Relaxed surfaces of RhBi2 (I4/mmm)

Miller indices refer to the conventional cell with roughly a = 3.3 Å, c = 13.0 Å. A slab's termination, or an adsorbate's site, needn't be the most stable one. Unless it was free, the lattice is the bulk crystal's, which may come from another functional.

A (001) slab (4 Bi and 2 Rh atoms), relaxed in RPBE:
6
Lattice="3.3404 0 0 0 3.3404 0 0 0 24.3678" pbc="T T F"
Bi 0 0 7.062
Rh 1.67 1.67 8.779
Bi 0 0 10.513
Bi 1.67 1.67 13.855
Rh 0 0 15.589
Bi 1.67 1.67 17.306

A (001) slab with OH added as an adsorbate (16 Bi, 1 H, 1 O and 8 Rh atoms), relaxed in RPBE with the first 12 atoms held:
26
Lattice="6.6807 0 0 0 6.6807 0 0 0 24.3678" pbc="T T F"
Bi 0 0 5.812
Bi 3.34 0 5.812
Bi 0 3.34 5.812
Bi 3.34 3.34 5.812
Rh 1.67 1.67 7.529
Rh 5.011 1.67 7.529
Rh 1.67 5.011 7.529
Rh 5.011 5.011 7.529
Bi 0 0 9.263
Bi 3.34 0 9.263
Bi 0 3.34 9.263
Bi 3.34 3.34 9.263
Bi 1.69 1.65 12.575
Bi 4.991 1.651 12.578
Bi 1.69 5.031 12.576
Bi 4.991 5.029 12.579
Rh 0.008 3.338 14.108
Rh 3.339 0 14.352
Rh 6.679 0.001 14.353
Rh 3.336 3.341 14.353
Bi 1.668 1.67 16.044
Bi 5.006 1.67 16.045
Bi 1.668 5.012 16.044
Bi 5.006 5.013 16.045
O 3.36 6.674 17.593
H 3.377 6.669 18.57

A (001) slab (16 Bi and 8 Rh atoms), relaxed in RPBE with the first 12 atoms held:
24
Lattice="6.6807 0 0 0 6.6807 0 0 0 24.3678" pbc="T T F"
Bi 0 0 5.812
Bi 3.34 0 5.812
Bi 0 3.34 5.812
Bi 3.34 3.34 5.812
Rh 1.67 1.67 7.529
Rh 5.011 1.67 7.529
Rh 1.67 5.011 7.529
Rh 5.011 5.011 7.529
Bi 0 0 9.263
Bi 3.34 0 9.263
Bi 0 3.34 9.263
Bi 3.34 3.34 9.263
Bi 4.962 1.678 12.53
Bi 5.067 5.019 12.523
Bi 1.651 1.678 12.602
Bi 1.696 5.018 12.603
Rh 6.568 0.094 14.294
Rh 6.568 3.262 14.293
Rh 3.466 3.448 14.294
Rh 3.465 6.589 14.295
Bi 1.66 1.677 15.953
Bi 4.96 1.678 16.047
Bi 1.69 5.018 15.957
Bi 5.07 5.019 16.054

A (001) slab (16 Bi and 8 Rh atoms), relaxed in RPBE with the first 12 atoms held:
24
Lattice="6.6807 0 0 0 6.6807 0 0 0 24.3678" pbc="T T F"
Bi 0 0 5.812
Bi 3.34 0 5.812
Bi 0 3.34 5.812
Bi 3.34 3.34 5.812
Rh 1.67 1.67 7.529
Rh 5.011 1.67 7.529
Rh 1.67 5.011 7.529
Rh 5.011 5.011 7.529
Bi 0 0 9.263
Bi 3.34 0 9.263
Bi 0 3.34 9.263
Bi 3.34 3.34 9.263
Bi 5.015 1.587 12.479
Bi 1.674 1.589 12.602
Bi 1.676 4.931 12.638
Bi 5.018 4.927 12.6
Rh 3.464 0.03 14.297
Rh 6.569 0.03 14.297
Rh 3.461 3.144 14.302
Rh 6.568 3.14 14.303
Bi 1.674 4.922 15.917
Bi 1.673 1.581 15.996
Bi 5.015 4.927 15.997
Bi 5.013 1.585 16.118
